Relaxed surfaces of PtAg5 (C2/m)

Miller indices refer to the conventional cell with roughly a = 5.0 Å, b = 8.6 Å, c = 5.0 Å, beta = 109.5°. A slab's termination, or an adsorbate's site, needn't be the most stable one. Unless it was free, the lattice is the bulk crystal's, which may come from another functional.

A (13-1) slab (25 Ag and 5 Pt atoms), relaxed in r2SCAN:
30
Lattice="5.7378 0 0 1.4366 7.4832 0 0 0 23.8437" pbc="T T F"
Ag 2.881 1.646 7.243
Ag 5.717 1.613 7.164
Ag 1.422 4.174 7.226
Ag 4.311 4.18 7.205
Ag 2.869 6.654 7.16
Pt 5.738 6.646 7.346
Pt 2.865 3.321 9.547
Ag 5.732 3.318 9.547
Ag 1.427 0.834 9.569
Ag 4.303 0.833 9.598
Ag 1.445 5.816 9.601
Ag 4.285 5.792 9.564
Pt 0 0 11.922
Ag 2.869 0 11.922
Ag 1.436 2.485 11.887
Ag 4.303 2.511 11.921
Ag 2.871 4.972 11.922
Ag 5.739 4.999 11.957
Ag 5.729 1.667 14.243
Ag 2.871 6.65 14.246
Ag 2.889 1.691 14.279
Ag 1.442 4.165 14.297
Pt 4.309 4.162 14.297
Ag 5.748 6.65 14.275
Pt 1.436 0.837 16.497
Ag 2.863 3.304 16.639
Ag 5.752 3.309 16.617
Ag 4.293 5.837 16.601
Ag 4.305 0.829 16.684
Ag 1.457 5.87 16.68

A (001) slab (15 Ag and 3 Pt atoms), relaxed in r2SCAN with the first 6 atoms held:
18
Lattice="4.9812 0 0 -2.4906 4.3209 0 0 0 26.1295" pbc="T T F"
Ag 4.954 0 11.892
Ag 2.464 1.418 11.892
Ag -0.027 2.903 11.892
Pt 1.625 0 14.238
Ag 4.115 1.448 14.238
Ag 1.625 2.873 14.238
Ag 1.663 0 7.208
Ag 4.127 1.428 7.207
Ag 1.637 2.892 7.207
Ag 0.812 1.445 9.55
Ag 3.303 2.876 9.55
Pt 3.314 0 9.555
Ag 3.252 0 16.575
Ag 0.796 1.434 16.582
Ag 3.286 2.887 16.582
Pt 4.905 0 18.801
Ag 2.431 1.442 18.979
Ag -0.06 2.878 18.979

A (131) slab (30 Ag and 6 Pt atoms), relaxed in r2SCAN:
36
Lattice="6.4298 0 0 2.5822 7.7262 0 0 0 24.595" pbc="T T F"
Ag 5.888 4.551 7.146
Ag 4.505 0.583 7.227
Ag 0.68 1.936 7.223
Ag 3.235 3.269 7.212
Ag 4.476 7.056 7.204
Pt 1.97 5.788 7.391
Ag 0.046 0.021 9.24
Pt 2.602 1.287 9.201
Ag 5.145 2.588 9.191
Ag 7.709 3.843 9.26
Ag 3.915 5.141 9.258
Ag 6.429 6.437 9.259
Ag 3.246 3.203 11.247
Ag 4.505 0.655 11.266
Ag 0.661 1.933 11.269
Pt 5.801 4.493 11.302
Ag 8.355 5.791 11.29
Ag 4.517 7.09 11.288
Pt 6.43 0.01 13.293
Ag 2.554 1.301 13.348
Ag 5.14 2.57 13.326
Ag 1.296 3.849 13.329
Ag 3.866 5.14 13.307
Ag 6.457 6.439 13.305
Ag 4.521 0.661 15.335
Ag 1.954 5.793 15.336
Ag 4.467 7.089 15.337
Ag 0.656 1.916 15.404
Pt 3.198 3.217 15.394
Ag 5.754 4.483 15.355
Pt 6.413 6.442 17.204
Ag 2.566 1.235 17.383
Ag 5.12 2.568 17.372
Ag 7.726 3.921 17.368
Ag 3.906 5.174 17.391
Ag 8.924 7.679 17.449

A (11-1) slab (20 Ag and 4 Pt atoms), relaxed in r2SCAN:
24
Lattice="4.9873 0 0 1.6495 5.4956 0 0 0 27.9283" pbc="T T F"
Ag 3.412 1.944 7.285
Ag 4.105 4.763 7.342
Ag 0.884 2.741 8.289
Pt 6.625 5.485 8.469
Ag 2.469 0.761 9.696
Ag 3.286 3.484 9.679
Ag 4.976 1.506 10.887
Ag 5.819 4.221 10.869
Pt 2.486 2.244 12.131
Ag 3.306 4.988 12.122
Ag 4.986 2.992 13.343
Ag 4.134 0.255 13.353
Ag 1.679 0.991 14.575
Ag 2.477 3.749 14.586
Ag 4.157 1.754 15.806
Pt 4.977 4.498 15.797
Ag 2.487 5.236 17.042
Ag 1.644 2.521 17.06
Ag 3.344 0.485 18.232
Ag 4.177 3.258 18.249
Pt 0.838 1.257 19.459
Ag 1.591 4.001 19.639
Ag 3.358 1.978 20.586
Ag 4.051 4.797 20.643

A (10-1) slab (30 Ag and 6 Pt atoms), relaxed in r2SCAN:
36
Lattice="5.7378 0 0 0 8.6417 0 0 0 24.5828" pbc="T T F"
Ag 1.432 4.321 7.133
Ag 1.421 1.435 7.211
Ag 4.307 1.497 7.22
Ag 4.307 7.145 7.22
Ag 1.421 7.207 7.211
Pt 4.309 4.321 7.352
Ag 2.869 0 9.187
Pt 5.732 0 9.187
Ag 2.843 2.905 9.241
Ag 2.843 5.737 9.241
Ag 0.015 2.88 9.25
Ag 0.015 5.762 9.25
Ag 1.43 1.44 11.268
Ag 4.304 1.413 11.257
Pt 1.434 4.321 11.3
Ag 4.301 4.321 11.279
Ag 1.43 7.202 11.268
Ag 4.304 7.229 11.257
Ag 0 0 13.304
Pt 2.867 0 13.283
Ag 2.871 2.881 13.315
Ag 5.735 2.908 13.326
Ag 5.735 5.734 13.326
Ag 2.871 5.761 13.315
Ag 1.458 1.416 15.342
Ag 4.286 1.441 15.333
Ag 1.458 7.226 15.342
Ag 4.286 7.201 15.333
Ag 1.432 4.321 15.396
Pt 4.307 4.321 15.395
Pt 5.73 0 17.231
Ag 5.732 2.824 17.363
Ag 2.881 2.886 17.372
Ag 2.881 5.755 17.372
Ag 5.732 5.818 17.363
Ag 2.869 0 17.45

A (010) slab (20 Ag and 4 Pt atoms), relaxed in r2SCAN:
24
Lattice="4.9829 0 0 1.6777 4.6902 0 0 0 30.2579" pbc="T T F"
Ag 0 0 7.305
Ag 3.33 2.345 7.274
Ag 2.491 0 8.6
Pt 0.839 2.345 8.625
Ag 0 0 10.11
Ag 3.33 2.345 10.062
Ag 2.491 0 11.545
Ag 0.839 2.345 11.524
Pt 0 0 12.967
Ag 3.33 2.345 12.965
Ag 2.491 0 14.387
Ag 0.839 2.345 14.421
Ag 0 0 15.837
Ag 3.33 2.345 15.871
Ag 2.491 0 17.293
Pt 0.839 2.345 17.291
Ag 0 0 18.734
Ag 3.33 2.345 18.713
Ag 0.839 2.345 20.148
Ag 2.491 0 20.196
Pt 0 0 21.633
Ag 3.33 2.345 21.657
Ag 2.491 0 22.984
Ag 0.839 2.345 22.953

A (13-2) slab (60 Ag and 12 Pt atoms), relaxed in r2SCAN:
72
Lattice="8.6313 0 0 -2.9196 12.5238 0 0 0 25.6391" pbc="T T F"
Ag 1.451 5.718 7.308
Ag 4.263 5.719 7.301
Ag 7.174 5.694 7.293
Ag 7.157 1.543 8.231
Ag 1.471 1.567 8.24
Ag 5.708 7.95 8.195
Ag -0.008 7.957 8.182
Pt 2.857 7.921 8.303
Pt 4.322 1.665 8.405
Ag -0.025 3.921 8.978
Ag 2.858 3.927 9.038
Ag 5.754 3.941 8.975
Ag 1.421 10.209 9.046
Ag -1.504 10.284 9.015
Ag 4.29 10.256 8.996
Pt -1.455 6.241 9.993
Ag -0.032 12.455 10.029
Ag 2.829 12.452 10.016
Pt 5.715 12.491 10.012
Ag 1.419 6.222 10.066
Ag 4.292 6.23 10.067
Ag 7.189 2.279 10.937
Ag -0.035 8.588 10.931
Ag 5.734 8.576 10.947
Ag 1.431 2.3 10.956
Ag 4.283 2.335 11.016
Ag 2.834 8.61 10.972
Ag -0.028 4.603 11.872
Pt 2.855 4.613 11.932
Ag 5.746 4.598 11.861
Ag -1.481 10.883 11.89
Pt 1.394 10.866 11.905
Ag 4.284 10.867 11.874
Ag 5.749 0.644 12.819
Ag -0.016 0.667 12.805
Ag -1.473 6.935 12.764
Ag 1.422 6.902 12.834
Ag 4.289 6.926 12.82
Ag 2.879 0.634 12.875
Pt 7.183 2.956 13.707
Ag -0.032 9.21 13.75
Pt 5.724 9.227 13.734
Ag 1.435 2.966 13.767
Ag 4.291 2.971 13.778
Ag 2.834 9.226 13.765
Ag 5.755 5.235 14.624
Ag -0.025 5.269 14.683
Ag 2.849 5.29 14.702
Ag -1.478 11.505 14.708
Ag 1.384 11.517 14.692
Ag 4.285 11.483 14.667
Ag -0.012 1.347 15.573
Pt 2.862 1.328 15.646
Ag 5.745 1.34 15.573
Ag -1.481 7.638 15.61
Pt 1.403 7.602 15.627
Ag 4.29 7.641 15.623
Ag 7.18 3.642 16.601
Ag -0.009 9.809 16.624
Ag 2.828 9.838 16.643
Ag 5.697 9.884 16.593
Ag 1.432 3.648 16.661
Ag 4.284 3.629 16.664
Pt 5.716 5.904 17.234
Pt 4.261 12.172 17.336
Ag -0.065 6.003 17.399
Ag 2.881 6.026 17.408
Ag 1.41 12.144 17.444
Ag -1.505 12.136 17.457
Ag -0.045 1.851 18.332
Ag 2.864 1.876 18.346
Ag 5.775 1.85 18.338

A (241) slab (80 Ag and 16 Pt atoms), relaxed in r2SCAN:
96
Lattice="11.1538 0 0 0.7334 12.8387 0 0 0 25.6829" pbc="T T F"
Ag 8.481 11.701 7.347
Ag 6.592 1.544 7.577
Ag 6.911 8.064 7.558
Ag 5.875 10.688 7.723
Ag 5.571 4.214 7.753
Pt 4.091 0.398 8.138
Ag 3.015 2.985 8.091
Pt 4.486 6.785 8.143
Ag 3.375 9.37 8.085
Ag 1.914 5.674 8.369
Ag 2.285 12.088 8.371
Ag 0.434 1.894 8.598
Ag 0.782 8.302 8.594
Ag 10.375 4.549 8.823
Ag 10.787 10.966 8.795
Ag 8.99 0.824 8.947
Ag 9.33 7.239 8.963
Pt 7.815 3.374 9.336
Pt 8.181 9.803 9.322
Ag 6.809 6 9.457
Ag 7.061 12.439 9.608
Ag 5.19 2.306 9.867
Ag 5.554 8.723 9.86
Ag 4.084 4.892 10.084
Ag 4.424 11.305 10.086
Ag 2.574 1.17 10.314
Ag 2.938 7.584 10.306
Ag 1.484 3.805 10.452
Ag 1.845 10.211 10.452
Pt 11.503 6.409 10.664
Pt 11.875 12.824 10.673
Ag 10.046 2.605 10.889
Ag 10.403 9.031 10.89
Ag 8.944 5.281 11.152
Ag 9.314 11.69 11.155
Ag 7.471 1.495 11.414
Ag 7.828 7.91 11.399
Ag 6.348 4.17 11.668
Ag 6.694 10.556 11.701
Ag 4.825 0.383 11.941
Ag 5.21 6.812 11.915
Pt 3.689 3.022 12.196
Pt 4.051 9.431 12.191
Ag 2.552 5.65 12.371
Ag 2.912 12.057 12.377
Ag 1.086 1.883 12.619
Ag 1.449 8.298 12.617
Ag 11.154 4.521 12.84
Ag 11.518 10.932 12.843
Ag 9.699 0.731 13.064
Ag 10.069 7.155 13.066
Ag 8.606 3.396 13.306
Ag 8.966 9.803 13.312
Pt 7.467 6.022 13.492
Pt 7.829 12.431 13.487
Ag 5.959 2.232 13.742
Ag 6.308 8.641 13.768
Ag 4.823 4.897 13.982
Ag 5.17 11.283 14.015
Ag 3.314 1.119 14.268
Ag 3.69 7.543 14.284
Ag 2.204 3.763 14.527
Ag 2.574 10.172 14.531
Ag 0.739 0.01 14.794
Ag 1.115 6.422 14.793
Pt 10.797 2.629 15.01
Pt 11.168 9.044 15.019
Ag 9.673 5.242 15.231
Ag 10.034 11.648 15.231
Ag 8.211 1.445 15.369
Ag 8.58 7.869 15.377
Ag 7.094 4.148 15.597
Ag 7.434 10.561 15.599
Ag 5.595 0.308 15.816
Ag 5.964 6.73 15.823
Ag 4.456 3.014 16.075
Ag 4.709 9.453 16.225
Pt 3.703 12.079 16.347
Pt 3.337 5.65 16.361
Ag 1.795 1.79 16.735
Ag 2.188 8.214 16.72
Ag 0.731 4.487 16.888
Ag 1.143 10.904 16.86
Ag 10.35 0.72 17.085
Ag 10.736 7.151 17.089
Ag 9.233 3.365 17.312
Ag 9.604 9.779 17.314
Pt 6.693 2.216 17.545
Pt 7.032 8.668 17.54
Ag 8.143 6.083 17.598
Ag 8.503 12.468 17.591
Ag 5.947 11.239 17.93
Ag 5.643 4.765 17.96
Ag 4.192 1.07 18.106
Ag 4.606 7.389 18.125
Ag 3.037 3.752 18.336

A (110) slab (20 Ag and 4 Pt atoms), relaxed in r2SCAN with the first 10 atoms held:
24
Lattice="4.9829 0 0 0.8388 4.9162 0 0 0 30.1983" pbc="T T F"
Ag 4.144 0.154 12.013
Ag 1.653 1.433 12.707
Pt 4.144 2.679 13.383
Ag 1.653 3.925 14.06
Ag 3.305 0.288 14.754
Ag 0.814 1.56 15.444
Ag 3.305 2.833 16.135
Ag 0.814 4.112 16.829
Pt 2.466 0.442 17.506
Ag 4.958 1.688 18.182
Ag 3.426 1.153 7.322
Ag 0.86 2.411 7.948
Ag 3.324 3.71 8.495
Pt 0.862 4.902 9.271
Ag 2.494 1.239 9.943
Ag 4.971 2.536 10.638
Ag 2.493 3.793 11.312
Ag 2.485 2.968 18.86
Ag 4.956 4.24 19.577
Ag 1.655 0.612 20.22
Ag 4.076 1.88 21.047
Pt 1.62 3.158 21.577
Ag 4.155 4.325 22.342
Ag 0.88 0.739 22.837

A (241) slab (40 Ag and 8 Pt atoms), relaxed in r2SCAN with the first 18 atoms held:
48
Lattice="6.4298 0 0 -0.6362 11.1356 0 0 0 25.443" pbc="T T F"
Pt 0 0 10.726
Ag 3.235 9.862 10.946
Ag 0.651 8.601 11.191
Ag 4.503 7.337 11.431
Ag 1.924 6.074 11.671
Ag 5.77 4.813 11.916
Pt 3.212 3.539 12.136
Ag 0.653 2.265 12.357
Ag 4.499 1.005 12.602
Ag 1.284 10.877 12.841
Ag 5.136 9.613 13.081
Ag 2.552 8.352 13.326
Pt -0.007 7.079 13.547
Ag 3.864 5.805 13.767
Ag 1.281 4.544 14.012
Ag 5.132 3.28 14.252
Ag 2.553 2.017 14.492
Ag -0.03 0.756 14.736
Ag 0.691 7.833 7.342
Ag 4.494 6.519 7.539
Ag 1.89 5.299 7.702
Ag 3.292 2.825 8.072
Pt 5.811 4.08 8.097
Ag 0.644 1.579 8.374
Ag 4.513 0.299 8.63
Ag 1.28 10.142 8.841
Ag 5.094 8.924 8.992
Pt 2.608 7.622 9.32
Ag 0.028 6.351 9.574
Ag 3.831 5.062 9.816
Ag 1.318 3.784 10.042
Ag 5.12 2.519 10.281
Ag 2.549 1.267 10.457
Pt 3.195 10.64 14.992
Ag 0.66 9.35 15.235
Ag 4.512 8.115 15.396
Ag 1.892 6.817 15.635
Ag 5.788 5.565 15.849
Ag 3.148 4.173 16.207
Pt 0.597 3.011 16.334
Ag 4.54 1.72 16.671
Ag 1.916 0.535 16.825
Ag 5.128 10.329 17.055
Ag 2.56 9.046 17.308
Pt 3.813 6.53 17.565
Ag -0.091 7.781 17.605
Ag 1.328 5.299 17.955
Ag 5.188 4.143 18.115
